Relaxed structures: Pbam PbZrO3(001) on I-42d MgGeAs2(001)

1 cell of PbZrO3(001) on 2 of MgGeAs2(001), with [100] along [100]; the film is strained by +1.1% and +0.7% in the plane and −0.4% along its normal. The learned potential PET-MAD placed the film on the substrate, for up to three pairs of terminations. DFT then relaxed up to 6 Å on each side of the interface, with the rest of the substrate held and the rest of the film rigid, and the same atoms of each slab alone.

The interface (32 As, 16 Ge, 16 Mg, 72 O, 24 Pb and 24 Zr atoms), relaxed in r2SCAN+rVV10:
184
Lattice="5.9442 0 0 0 11.8884 0 0 0 60.48" pbc="T T F"
As 3.683 4.065 7.209
As 3.683 10.009 7.209
Mg 5.734 3.307 8.553
Mg 5.734 9.251 8.553
Ge 3.319 5.505 8.919
Ge 3.319 11.449 8.919
As 4.549 1.358 9.993
As 4.549 7.302 9.993
As 1.437 4.604 10.102
As 1.437 10.548 10.102
Mg 2.975 2.927 11.431
Mg 2.975 8.871 11.431
Ge 0.002 0.025 11.504
Ge 0.002 5.969 11.504
As 1.339 1.486 12.859
As 4.605 4.458 12.859
As 1.339 7.43 12.859
As 4.605 10.402 12.859
Mg 2.972 0 14.243
Ge 0 2.972 14.243
Mg 2.972 5.944 14.243
Ge 0 8.916 14.243
As 4.458 1.633 15.627
As 1.486 4.311 15.627
As 4.458 7.577 15.627
As 1.486 10.255 15.627
Mg 0 0 17.011
Ge 2.972 2.972 17.011
Mg 0 5.944 17.011
Ge 2.972 8.916 17.011
As 1.633 1.486 18.395
As 4.311 4.458 18.395
As 1.633 7.43 18.395
As 4.311 10.402 18.395
Ge 2.972 0 19.778
Mg 0 2.972 19.778
Ge 2.972 5.944 19.778
Mg 0 8.916 19.778
As 4.458 1.339 21.162
As 1.486 4.605 21.162
As 4.458 7.283 21.162
As 1.486 10.549 21.162
Ge 0 0 22.546
Mg 2.972 2.972 22.546
Ge 0 5.944 22.546
Mg 2.972 8.916 22.546
As 4.589 4.455 23.913
As 4.583 10.407 23.913
As 1.417 1.419 23.957
As 1.412 7.367 23.95
Ge 5.929 2.918 25.23
Ge 5.922 8.864 25.22
Mg 3.027 5.893 25.464
Mg 3.035 11.842 25.482
As 4.382 1.802 26.715
As 4.362 7.746 26.686
As 1.195 4.422 26.784
As 1.188 10.359 26.784
Ge 3.636 3.877 27.82
Ge 3.615 9.799 27.826
Mg 0.143 0.549 28.327
Mg 0.088 6.487 28.311
As 1.504 8.823 28.637
As 1.545 2.905 28.651
O 5.531 0.021 30.159
O 5.485 5.987 30.162
O 2.466 11.733 30.641
O 2.437 5.765 30.668
Zr 0.803 4.458 30.834
Zr 3.895 1.297 30.916
Zr 3.791 7.247 30.926
Zr 0.936 10.42 30.858
O 5.312 2.911 31.118
O 5.304 8.837 31.199
O 2.423 2.752 31.315
O 2.401 8.739 31.354
O 4.06 0.913 32.809
Pb 0.931 1.597 32.791
Pb 3.642 4.157 32.771
O 0.953 4.596 32.832
O 4.042 6.849 32.816
Pb 0.772 7.538 32.765
Pb 3.959 10.065 32.806
O 0.769 10.627 32.838
O 2.409 2.776 34.461
O 5.349 8.755 34.488
O 2.374 8.724 34.606
O 5.391 2.789 34.678
Zr 3.926 1.311 34.882
Zr 0.853 4.317 34.88
Zr 3.845 7.254 34.884
Zr 0.939 10.27 34.872
O 2.288 11.799 35.145
O 2.537 5.68 35.151
O 5.496 5.861 35.195
O 5.251 11.642 35.218
Pb 1.195 1.247 36.91
O 3.588 1.655 36.91
O 1.217 3.95 36.91
Pb 3.614 4.363 36.911
Pb 0.641 7.19 36.907
O 4.188 7.602 36.909
O 0.616 9.897 36.909
Pb 4.164 10.305 36.909
O 2.574 5.655 38.694
O 5.545 5.896 38.692
O 5.204 11.6 38.695
O 2.231 11.841 38.698
Zr 3.956 1.329 38.951
Zr 0.85 4.281 38.952
Zr 3.822 7.272 38.952
Zr 0.982 10.223 38.952
O 5.375 2.805 39.13
O 2.397 8.743 39.126
O 2.404 2.804 39.325
O 5.371 8.75 39.324
O 3.726 0.959 40.988
Pb 1.234 1.349 40.988
Pb 3.572 4.255 40.988
O 1.081 4.652 40.989
O 4.051 6.899 40.989
Pb 0.599 7.298 40.99
Pb 4.207 10.204 40.987
O 0.752 10.594 40.989
O 2.401 2.802 42.652
O 5.371 8.751 42.654
O 5.373 2.807 42.85
O 2.396 8.742 42.848
Zr 3.955 1.328 43.026
Zr 0.85 4.28 43.026
Zr 3.821 7.272 43.025
Zr 0.983 10.225 43.026
O 2.572 5.656 43.285
O 5.544 5.895 43.284
O 5.207 11.604 43.282
O 2.235 11.837 43.282
Pb 1.195 1.247 45.068
O 3.588 1.655 45.068
O 1.217 3.95 45.068
Pb 3.614 4.363 45.069
Pb 0.641 7.19 45.066
O 4.188 7.602 45.067
O 0.616 9.897 45.067
Pb 4.164 10.305 45.067
O 5.545 5.896 46.85
O 2.574 5.655 46.852
O 5.204 11.6 46.853
O 2.231 11.841 46.856
Zr 3.956 1.329 47.109
Zr 0.85 4.281 47.11
Zr 3.822 7.272 47.11
Zr 0.982 10.223 47.11
O 5.375 2.805 47.288
O 2.397 8.743 47.284
O 2.404 2.804 47.483
O 5.371 8.75 47.482
O 3.74 0.954 49.15
Pb 1.25 1.358 49.128
Pb 3.55 4.255 49.142
O 1.073 4.657 49.15
O 4.041 6.891 49.15
Pb 0.577 7.303 49.142
Pb 4.223 10.205 49.13
O 0.763 10.594 49.151
O 2.391 2.793 50.682
O 5.359 8.755 50.683
O 5.37 2.81 51.139
O 2.385 8.73 51.141
Zr 3.931 1.312 51.205
Zr 0.871 4.298 51.205
Zr 3.84 7.255 51.205
Zr 0.957 10.241 51.206
O 2.111 0.044 51.482
O 2.717 5.536 51.473
O 5.687 6.01 51.473
O 5.081 11.503 51.478
O 3.462 1.856 53.155
O 1.335 3.765 53.157
O 4.309 7.787 53.156
O 0.487 9.699 53.154
Pb 1.27 1.447 53.251
Pb 3.527 4.167 53.27
Pb 0.559 7.387 53.261
Pb 4.239 10.103 53.251

The strained slab of Pbam PbZrO3(001) alone (72 O, 24 Pb and 24 Zr atoms), relaxed in r2SCAN+rVV10:
120
Lattice="5.9442 0 0 0 11.8884 0 0 0 35.84" pbc="T T F"
O 2.379 11.736 6.541
O 5.35 11.682 6.535
O 2.438 5.652 6.74
O 5.204 2.88 6.833
O 5.406 5.875 6.75
O 2.225 8.651 6.837
Zr 3.919 1.141 6.897
Zr 0.813 4.264 6.91
Zr 3.779 7.274 6.913
Zr 0.945 10.394 6.898
O 2.33 2.771 7.084
O 5.297 8.759 7.086
Pb 3.741 4.214 8.357
Pb 0.758 7.326 8.368
O 3.813 0.993 8.841
O 0.829 4.45 8.833
O 3.794 7.074 8.834
O 0.831 10.54 8.841
Pb 1.189 1.465 8.996
Pb 4.162 10.082 9.004
O 2.42 2.796 10.52
O 5.391 8.732 10.516
O 5.482 2.698 10.793
O 2.506 8.833 10.791
Zr 3.963 1.363 10.918
Zr 0.887 4.308 10.915
Zr 3.857 7.227 10.914
Zr 0.991 10.174 10.918
O 5.139 11.542 11.1
O 2.171 11.874 11.102
O 2.497 5.705 11.209
O 5.47 5.827 11.206
Pb 1.189 1.238 12.941
O 3.582 1.645 12.941
O 1.212 3.941 12.941
Pb 3.608 4.354 12.942
Pb 0.635 7.181 12.939
O 4.183 7.592 12.941
O 0.61 9.887 12.94
Pb 4.158 10.296 12.94
O 2.568 5.646 14.725
O 5.539 5.886 14.723
O 5.198 11.591 14.726
O 2.225 11.832 14.729
Zr 3.95 1.319 14.982
Zr 0.844 4.271 14.983
Zr 3.817 7.263 14.983
Zr 0.977 10.214 14.983
O 5.37 2.795 15.162
O 2.392 8.734 15.157
O 2.398 2.794 15.357
O 5.365 8.74 15.355
O 3.72 0.95 17.02
Pb 1.229 1.339 17.019
Pb 3.566 4.245 17.02
O 1.075 4.643 17.02
O 4.046 6.89 17.02
Pb 0.594 7.289 17.021
Pb 4.202 10.195 17.019
O 0.747 10.585 17.02
O 2.396 2.793 18.683
O 5.365 8.741 18.686
O 5.368 2.797 18.881
O 2.39 8.733 18.879
Zr 3.95 1.319 19.057
Zr 0.845 4.271 19.057
Zr 3.815 7.262 19.056
Zr 0.977 10.215 19.057
O 2.567 5.646 19.316
O 5.539 5.886 19.315
O 5.202 11.594 19.313
O 2.229 11.828 19.314
Pb 1.189 1.238 21.099
O 3.582 1.645 21.1
O 1.212 3.941 21.099
Pb 3.608 4.354 21.1
Pb 0.635 7.181 21.097
O 4.183 7.592 21.099
O 0.61 9.887 21.098
Pb 4.158 10.296 21.098
O 2.568 5.646 22.883
O 5.539 5.886 22.881
O 5.198 11.591 22.884
O 2.225 11.832 22.887
Zr 3.95 1.319 23.141
Zr 0.844 4.271 23.141
Zr 3.817 7.263 23.141
Zr 0.977 10.214 23.141
O 5.37 2.795 23.32
O 2.392 8.734 23.315
O 2.398 2.794 23.515
O 5.365 8.74 23.513
O 3.735 0.945 25.181
Pb 1.244 1.349 25.159
Pb 3.545 4.246 25.173
O 1.067 4.648 25.181
O 4.035 6.882 25.181
Pb 0.571 7.294 25.173
Pb 4.218 10.196 25.161
O 0.758 10.585 25.182
O 2.385 2.783 26.713
O 5.353 8.745 26.715
Zr 3.926 1.303 27.236
O 5.364 2.8 27.17
Zr 0.865 4.288 27.236
Zr 3.835 7.245 27.236
O 2.38 8.721 27.173
Zr 0.952 10.232 27.237
O 2.105 0.035 27.513
O 2.711 5.527 27.504
O 5.682 6.001 27.504
O 5.075 11.494 27.509
O 3.456 1.847 29.186
O 1.33 3.756 29.188
O 4.303 7.778 29.187
O 0.482 9.69 29.186
Pb 1.265 1.438 29.282
Pb 3.521 4.157 29.301
Pb 0.553 7.378 29.293
Pb 4.234 10.093 29.283

The interface (32 As, 16 Ge, 16 Mg, 72 O, 24 Pb and 24 Zr atoms), relaxed in r2SCAN+rVV10:
184
Lattice="5.9442 0 0 0 11.8884 0 0 0 60.48" pbc="T T F"
As 3.683 4.065 7.213
As 3.683 10.009 7.213
Mg 5.734 3.307 8.557
Mg 5.734 9.251 8.557
Ge 3.319 5.505 8.923
Ge 3.319 11.449 8.923
As 4.549 1.358 9.997
As 4.549 7.302 9.997
As 1.437 4.604 10.106
As 1.437 10.548 10.106
Mg 2.975 2.927 11.434
Mg 2.975 8.871 11.434
Ge 0.002 0.025 11.508
Ge 0.002 5.969 11.508
As 1.339 1.486 12.863
As 4.605 4.458 12.863
As 1.339 7.43 12.863
As 4.605 10.402 12.863
Mg 2.972 0 14.247
Ge 0 2.972 14.247
Mg 2.972 5.944 14.247
Ge 0 8.916 14.247
As 4.458 1.633 15.631
As 1.486 4.311 15.631
As 4.458 7.577 15.631
As 1.486 10.255 15.631
Mg 0 0 17.015
Ge 2.972 2.972 17.015
Mg 0 5.944 17.015
Ge 2.972 8.916 17.015
As 1.633 1.486 18.398
As 4.311 4.458 18.398
As 1.633 7.43 18.398
As 4.311 10.402 18.398
Ge 2.972 0 19.782
Mg 0 2.972 19.782
Ge 2.972 5.944 19.782
Mg 0 8.916 19.782
As 4.458 1.339 21.166
As 1.486 4.605 21.166
As 4.458 7.283 21.166
As 1.486 10.549 21.166
Ge 0 0 22.55
Mg 2.972 2.972 22.55
Ge 0 5.944 22.55
Mg 2.972 8.916 22.55
As 4.564 4.493 23.917
As 1.383 7.414 23.856
As 1.394 1.46 24
As 4.582 10.383 23.964
Ge 5.907 8.753 25.239
Ge 0.042 3.085 25.269
Mg 3.017 6.058 25.364
Mg 3.015 11.847 25.509
As 4.588 1.729 26.715
As 1.354 4.607 26.725
As 1.262 10.17 26.733
As 4.58 7.507 26.834
Ge 2.639 2.767 27.473
Ge 3.701 9.567 27.777
Mg 5.63 11.692 28.334
As 1.637 8.64 28.623
As 1.675 1.457 29.029
Mg 0.648 6.084 29.043
O 2.035 5.254 30.349
O 5.251 5.26 30.292
O 5.204 11.253 30.274
Zr 0.659 3.625 30.94
Zr 3.633 6.508 30.91
Zr 0.557 9.733 30.907
Zr 3.612 0.66 30.958
O 5.124 8.107 31.035
O 2.222 10.992 31.038
O 5.045 2.259 31.209
O 2.182 8.027 31.277
O 2.157 2.227 31.633
Pb 3.316 9.474 32.711
O 3.793 6.192 32.826
Pb 0.553 6.868 32.804
O 3.651 0.348 32.931
O 0.542 4.06 32.871
O 0.725 9.72 32.919
Pb 0.871 0.829 32.984
Pb 3.765 3.422 32.999
O 2.068 2.052 34.667
O 5.072 2.19 34.671
O 5.271 7.926 34.725
O 2.267 8.117 34.656
Zr 3.605 6.591 34.941
Zr 3.753 0.585 34.975
Zr 0.749 3.679 34.952
Zr 0.589 9.543 34.972
O 2.205 5.081 35.181
O 5.144 5.09 35.321
O 2.167 11.037 35.319
O 5.155 11.03 35.255
Pb 1.003 0.603 36.983
O 3.493 0.993 36.984
O 0.521 3.246 36.984
Pb 3.975 3.635 36.983
Pb 0.368 6.541 36.984
O 3.821 6.939 36.984
O 0.847 9.186 36.984
Pb 3.339 9.585 36.985
O 5.141 5.089 38.647
O 2.167 11.037 38.65
O 2.169 5.093 38.845
O 5.136 11.029 38.843
Zr 3.723 0.623 39.021
Zr 0.751 3.615 39.021
Zr 3.59 6.567 39.021
Zr 0.616 9.558 39.02
O 2.003 2.002 39.277
O 4.975 2.236 39.278
O 5.312 7.942 39.28
O 2.34 8.182 39.279
O 3.356 0.295 41.062
Pb 0.959 0.703 41.062
Pb 3.935 3.534 41.063
O 0.384 3.941 41.064
O 3.958 6.237 41.063
Pb 0.41 6.65 41.064
Pb 3.381 9.477 41.061
O 0.984 9.889 41.063
O 2 1.998 42.849
O 5.314 7.942 42.847
O 2.341 8.183 42.845
O 4.971 2.239 42.851
Zr 3.722 0.621 43.105
Zr 0.752 3.615 43.105
Zr 3.59 6.567 43.105
Zr 0.618 9.559 43.105
O 2.171 5.091 43.284
O 5.137 11.03 43.279
O 5.144 5.09 43.479
O 2.167 11.037 43.478
Pb 1.003 0.603 45.141
O 3.493 0.993 45.142
O 0.521 3.246 45.142
Pb 3.975 3.635 45.141
Pb 0.368 6.541 45.142
O 3.821 6.939 45.142
O 0.847 9.186 45.142
Pb 3.339 9.585 45.144
O 5.141 5.089 46.805
O 2.167 11.037 46.808
O 2.169 5.093 47.004
O 5.136 11.029 47.001
Zr 3.723 0.623 47.179
Zr 0.751 3.615 47.179
Zr 3.59 6.567 47.179
Zr 0.616 9.558 47.178
O 2.003 2.002 47.435
O 4.975 2.236 47.436
O 5.312 7.942 47.438
O 2.34 8.182 47.438
O 3.34 0.351 49.227
Pb 0.976 0.719 49.213
Pb 3.951 3.525 49.214
O 0.37 3.882 49.228
O 3.974 6.301 49.229
Pb 0.393 6.657 49.209
Pb 3.362 9.472 49.208
O 0.999 9.821 49.228
O 1.824 1.901 51.082
O 4.799 2.33 51.079
O 5.508 7.825 51.098
O 2.535 8.296 51.094
Zr 3.7 0.564 51.302
Zr 0.726 3.673 51.303
Zr 3.611 6.508 51.305
Zr 0.64 9.617 51.304
O 2.155 5.105 51.449
O 5.128 11.02 51.445
O 5.127 5.074 51.609
O 2.157 11.044 51.609
Pb 1.149 0.882 53.262
O 3.409 1.149 53.259
O 0.43 3.087 53.26
Pb 4.118 3.355 53.268
Pb 0.229 6.83 53.256
O 3.905 7.088 53.262
O 0.933 9.036 53.261
Pb 3.201 9.296 53.255

The strained slab of Pbam PbZrO3(001) alone (72 O, 24 Pb and 24 Zr atoms), relaxed in r2SCAN+rVV10:
120
Lattice="5.9442 0 0 0 11.8884 0 0 0 35.84" pbc="T T F"
O 5.165 5.075 6.58
O 2.195 11.02 6.579
O 2.195 5.079 6.691
O 5.168 11.024 6.691
Zr 3.676 0.49 6.97
Zr 0.708 3.724 6.969
Zr 3.684 6.437 6.971
Zr 0.708 9.666 6.97
O 2.127 2.087 7.146
O 5.236 8.031 7.146
O 5.1 2.122 7.151
O 2.262 8.067 7.152
Pb 0.839 0.836 8.754
Pb 3.819 3.382 8.754
Pb 0.575 6.78 8.759
Pb 3.538 9.326 8.762
O 3.512 0.273 8.891
O 0.542 3.937 8.89
O 3.849 6.217 8.891
O 0.876 9.881 8.891
O 2.064 2.02 10.629
O 5.037 2.192 10.627
O 5.296 7.964 10.627
O 2.324 8.136 10.625
Zr 3.741 0.602 10.952
Zr 0.773 3.614 10.953
Zr 3.618 6.545 10.954
Zr 0.642 9.558 10.955
O 2.195 5.079 11.18
O 5.162 11.02 11.18
O 5.167 5.078 11.311
O 2.19 11.024 11.31
Pb 1.027 0.59 12.973
O 3.516 0.98 12.974
O 0.545 3.233 12.974
Pb 3.998 3.623 12.973
Pb 0.391 6.529 12.974
O 3.845 6.926 12.975
O 0.871 9.174 12.974
Pb 3.363 9.573 12.976
O 5.165 5.076 14.637
O 2.19 11.025 14.64
O 2.193 5.081 14.836
O 5.16 11.017 14.833
Zr 3.747 0.611 15.011
Zr 0.775 3.603 15.011
Zr 3.614 6.555 15.011
Zr 0.64 9.546 15.011
O 2.027 1.99 15.268
O 4.998 2.223 15.268
O 5.336 7.93 15.27
O 2.364 8.169 15.27
O 3.38 0.283 17.053
Pb 0.983 0.691 17.053
Pb 3.958 3.522 17.053
O 0.407 3.929 17.054
O 3.981 6.225 17.054
Pb 0.433 6.638 17.055
Pb 3.405 9.464 17.052
O 1.008 9.876 17.053
O 2.023 1.986 18.839
O 4.994 2.227 18.841
O 5.337 7.93 18.838
O 2.364 8.17 18.836
Zr 3.746 0.609 19.096
Zr 0.775 3.603 19.095
Zr 3.613 6.555 19.096
Zr 0.642 9.546 19.096
O 2.195 5.079 19.274
O 5.161 11.018 19.27
O 5.167 5.078 19.469
O 2.19 11.024 19.468
Pb 1.027 0.59 21.131
O 3.516 0.98 21.133
O 0.545 3.233 21.132
Pb 3.998 3.623 21.132
Pb 0.391 6.529 21.132
O 3.845 6.926 21.133
O 0.871 9.174 21.133
Pb 3.363 9.573 21.134
O 5.165 5.076 22.796
O 2.19 11.025 22.798
O 2.193 5.081 22.994
O 5.16 11.017 22.992
Zr 3.747 0.611 23.17
Zr 0.775 3.603 23.17
Zr 3.614 6.555 23.17
Zr 0.64 9.546 23.169
O 2.027 1.99 23.426
O 4.998 2.223 23.426
O 5.336 7.93 23.428
O 2.364 8.169 23.428
O 3.363 0.339 25.217
Pb 1 0.707 25.204
Pb 3.975 3.512 25.204
O 0.394 3.87 25.218
O 3.998 6.288 25.22
Pb 0.417 6.644 25.2
Pb 3.386 9.46 25.198
O 1.022 9.809 25.219
O 1.848 1.888 27.073
O 4.823 2.318 27.07
O 5.532 7.813 27.089
O 2.559 8.284 27.084
Zr 3.724 0.552 27.292
Zr 0.75 3.66 27.294
Zr 3.635 6.495 27.295
Zr 0.663 9.605 27.294
O 2.179 5.093 27.439
O 5.152 11.007 27.436
O 5.15 5.061 27.599
O 2.181 11.032 27.6
O 3.432 1.137 29.25
Pb 0.253 6.818 29.246
Pb 3.225 9.283 29.246
Pb 1.172 0.87 29.252
O 0.454 3.075 29.25
Pb 4.142 3.342 29.258
O 3.929 7.076 29.252
O 0.957 9.023 29.251

The interface (32 As, 16 Ge, 16 Mg, 72 O, 24 Pb and 24 Zr atoms), relaxed in r2SCAN+rVV10:
184
Lattice="5.9442 0 0 0 11.8884 0 0 0 60.48" pbc="T T F"
As 3.683 4.065 7.322
As 3.683 10.009 7.322
Mg 5.734 3.307 8.666
Mg 5.734 9.251 8.666
Ge 3.319 5.505 9.032
Ge 3.319 11.449 9.032
As 4.549 1.358 10.106
As 4.549 7.302 10.106
As 1.437 4.604 10.215
As 1.437 10.548 10.215
Mg 2.975 2.927 11.543
Mg 2.975 8.871 11.543
Ge 0.002 0.025 11.617
Ge 0.002 5.969 11.617
As 1.339 1.486 12.972
As 4.605 4.458 12.972
As 1.339 7.43 12.972
As 4.605 10.402 12.972
Mg 2.972 0 14.356
Ge 0 2.972 14.356
Mg 2.972 5.944 14.356
Ge 0 8.916 14.356
As 4.458 1.633 15.74
As 1.486 4.311 15.74
As 4.458 7.577 15.74
As 1.486 10.255 15.74
Mg 0 0 17.124
Ge 2.972 2.972 17.124
Mg 0 5.944 17.124
Ge 2.972 8.916 17.124
As 1.633 1.486 18.507
As 4.311 4.458 18.507
As 1.633 7.43 18.507
As 4.311 10.402 18.507
Ge 2.972 0 19.891
Mg 0 2.972 19.891
Ge 2.972 5.944 19.891
Mg 0 8.916 19.891
As 4.458 1.339 21.275
As 1.486 4.605 21.275
As 4.458 7.283 21.275
As 1.486 10.549 21.275
Ge 0 0 22.659
Mg 2.972 2.972 22.659
Ge 0 5.944 22.659
Mg 2.972 8.916 22.659
As 1.36 1.513 24.015
As 1.358 7.452 23.969
As 4.6 4.437 24.062
As 4.595 10.386 24.083
Mg 2.947 0.045 25.445
Ge 0.031 2.954 25.449
Mg 2.953 5.995 25.37
Ge 0.043 8.855 25.412
As 1.367 4.51 26.78
As 4.483 7.528 26.821
As 1.333 10.387 26.804
As 4.496 1.619 26.888
Ge 3.373 9.399 27.899
Ge 3.174 3.358 27.994
Mg 5.783 5.864 28.545
Mg 5.372 11.355 28.501
As 1.677 1.699 28.969
As 1.669 8.22 29.164
Pb 5.25 2.263 30.334
Pb 2.719 5.063 30.418
O 5.079 5.569 30.406
Pb 2.02 10.871 30.495
O 5.5 11.598 30.48
O 2.639 7.532 30.65
O 2.407 1.671 30.66
Pb 4.954 8.146 30.834
O 0.623 3.488 32.243
O 3.547 3.966 32.346
O 0.835 9.639 32.307
O 3.768 9.706 32.263
Zr 5.398 5.138 32.501
Zr 5.192 11.194 32.542
Zr 2.362 2.18 32.592
Zr 2.211 8.126 32.654
O 0.882 6.593 32.767
O 3.983 6.849 32.849
O 0.891 0.69 33.004
O 3.921 0.85 32.956
Pb 5.553 2.136 34.588
O 2.199 2.647 34.627
O 5.138 4.838 34.564
Pb 2.681 5.107 34.568
O 2.504 8.496 34.62
O 5.454 10.759 34.597
Pb 1.991 11.161 34.631
Pb 5.016 8.074 34.674
O 0.844 0.716 36.268
O 3.819 6.656 36.265
O 3.814 0.708 36.461
O 0.847 6.66 36.463
Zr 2.401 2.19 36.639
Zr 5.373 5.182 36.639
Zr 2.268 8.134 36.639
Zr 5.238 11.125 36.638
O 0.681 3.569 36.895
O 3.652 3.803 36.896
O 3.99 9.51 36.898
O 1.018 9.749 36.898
O 2.034 1.862 38.68
Pb 5.581 2.27 38.68
Pb 2.612 5.101 38.681
O 5.005 5.508 38.682
O 2.635 7.804 38.681
Pb 5.031 8.217 38.682
Pb 2.059 11.044 38.679
O 5.606 11.456 38.681
O 0.677 3.565 40.467
O 3.648 3.806 40.469
O 3.991 9.509 40.465
O 1.018 9.75 40.463
Zr 2.4 2.188 40.723
Zr 5.373 5.183 40.723
Zr 2.267 8.134 40.723
Zr 5.24 11.126 40.723
O 3.815 0.709 40.897
O 0.849 6.658 40.902
O 0.844 0.715 41.096
O 3.821 6.658 41.097
Pb 5.625 2.17 42.759
O 2.17 2.559 42.76
O 5.143 4.813 42.76
Pb 2.652 5.202 42.759
Pb 4.99 8.108 42.76
O 2.498 8.506 42.76
O 5.469 10.753 42.76
Pb 2.017 11.152 42.762
O 0.844 0.716 44.426
O 3.819 6.656 44.423
O 3.814 0.708 44.619
O 0.847 6.66 44.622
Zr 2.401 2.19 44.797
Zr 5.373 5.182 44.797
Zr 2.268 8.134 44.797
Zr 5.238 11.125 44.796
O 0.681 3.569 45.054
O 3.652 3.803 45.054
O 3.99 9.51 45.056
O 1.018 9.749 45.056
O 2.034 1.862 46.839
Pb 5.581 2.27 46.839
Pb 2.612 5.101 46.839
O 5.005 5.508 46.84
O 2.635 7.804 46.84
Pb 5.031 8.217 46.841
Pb 2.059 11.044 46.837
O 5.606 11.456 46.839
O 0.677 3.565 48.625
O 3.648 3.806 48.627
O 3.991 9.509 48.624
O 1.018 9.75 48.622
Zr 2.39 2.2 48.872
Zr 5.365 5.175 48.872
Zr 2.276 8.148 48.871
Zr 5.247 11.119 48.872
O 3.818 0.713 49.013
O 0.855 6.654 49.015
O 0.844 0.717 49.341
O 3.823 6.656 49.339
O 2.344 2.492 50.941
O 5.316 4.872 50.94
O 2.326 8.428 50.942
O 5.294 10.82 50.94
Pb 5.537 2.03 51.08
Pb 2.561 5.357 51.067
Pb 5.073 7.976 51.097
Pb 2.108 11.297 51.096
O 0.843 0.714 52.601
O 3.819 6.653 52.601
O 3.81 0.704 52.875
Zr 2.446 2.325 52.872
Zr 5.416 5.051 52.87
O 0.842 6.66 52.883
Zr 2.217 8.261 52.872
Zr 5.191 10.999 52.869
O 0.823 3.592 53.165
O 3.799 3.772 53.172
O 3.848 9.53 53.157
O 0.874 9.725 53.158

The strained slab of Pbam PbZrO3(001) alone (72 O, 24 Pb and 24 Zr atoms), relaxed in r2SCAN+rVV10:
120
Lattice="5.9442 0 0 0 11.8884 0 0 0 35.84" pbc="T T F"
Pb 5.668 2.052 6.622
Pb 2.696 5.315 6.623
Pb 4.99 8.001 6.614
Pb 2.021 11.257 6.619
O 1.927 1.674 6.695
O 4.9 5.695 6.696
O 2.787 7.623 6.695
O 5.76 11.633 6.696
O 0.557 3.448 8.385
O 3.53 3.916 8.385
O 4.171 9.382 8.389
O 1.197 9.87 8.389
Zr 2.396 2.205 8.637
Zr 5.37 5.163 8.638
Zr 2.32 8.149 8.638
Zr 5.29 11.107 8.637
O 3.835 0.702 8.678
O 0.871 6.659 8.68
O 0.865 0.715 9.135
O 3.84 6.651 9.135
Pb 5.672 2.168 10.718
O 2.191 2.559 10.692
O 5.166 4.807 10.693
Pb 2.699 5.203 10.718
Pb 4.99 8.111 10.713
O 2.526 8.508 10.693
O 5.496 10.747 10.693
Pb 2.017 11.146 10.714
O 0.869 0.714 12.362
O 3.844 6.654 12.36
O 3.839 0.706 12.556
O 0.872 6.658 12.558
Zr 2.426 2.188 12.734
Zr 5.398 5.18 12.734
Zr 2.293 8.132 12.734
Zr 5.263 11.124 12.733
O 0.706 3.567 12.99
O 3.678 3.801 12.991
O 4.015 9.508 12.993
O 1.043 9.747 12.992
O 2.059 1.861 14.775
Pb 5.606 2.269 14.775
Pb 2.638 5.099 14.776
O 5.03 5.507 14.776
O 2.66 7.802 14.776
Pb 5.056 8.215 14.777
Pb 2.084 11.042 14.774
O 5.631 11.454 14.775
O 0.703 3.563 16.561
O 3.673 3.805 16.564
O 4.016 9.507 16.56
O 1.043 9.748 16.558
Zr 2.425 2.187 16.818
Zr 5.399 5.181 16.817
Zr 2.292 8.133 16.818
Zr 5.265 11.124 16.818
O 3.84 0.707 16.992
O 0.874 6.657 16.997
O 0.869 0.713 17.19
O 3.846 6.656 17.191
Pb 5.65 2.168 18.854
O 2.195 2.558 18.855
O 5.168 4.811 18.855
Pb 2.677 5.201 18.854
Pb 5.015 8.107 18.855
O 2.524 8.504 18.855
O 5.494 10.751 18.855
Pb 2.042 11.15 18.856
O 0.869 0.714 20.521
O 3.844 6.654 20.518
O 3.839 0.706 20.714
O 0.872 6.658 20.716
Zr 2.426 2.188 20.892
Zr 5.398 5.18 20.892
Zr 2.293 8.132 20.892
Zr 5.263 11.124 20.891
O 0.706 3.567 21.148
O 3.678 3.801 21.149
O 4.015 9.508 21.151
O 1.043 9.747 21.15
O 2.059 1.861 22.933
Pb 5.606 2.269 22.933
Pb 2.638 5.099 22.934
O 5.03 5.507 22.934
O 2.66 7.802 22.934
Pb 5.056 8.215 22.935
Pb 2.084 11.042 22.932
O 5.631 11.454 22.933
O 0.703 3.563 24.719
O 3.673 3.805 24.722
O 4.016 9.507 24.718
O 1.043 9.748 24.716
Zr 2.415 2.198 24.967
Zr 5.39 5.173 24.967
Zr 2.301 8.146 24.965
Zr 5.273 11.118 24.967
O 3.843 0.711 25.108
O 0.88 6.652 25.11
O 0.869 0.715 25.435
O 3.848 6.654 25.434
O 2.369 2.49 27.036
O 5.341 4.87 27.035
O 2.351 8.426 27.036
O 5.319 10.818 27.035
Pb 5.562 2.028 27.175
Pb 2.586 5.355 27.161
Pb 5.098 7.974 27.192
Pb 2.133 11.296 27.191
O 0.868 0.712 28.696
O 3.845 6.651 28.695
O 3.835 0.703 28.97
Zr 2.471 2.324 28.967
Zr 5.441 5.049 28.964
O 0.868 6.658 28.978
Zr 2.242 8.259 28.967
Zr 5.216 10.997 28.963
O 0.848 3.59 29.259
O 3.824 3.771 29.266
O 3.873 9.528 29.251
O 0.899 9.723 29.253
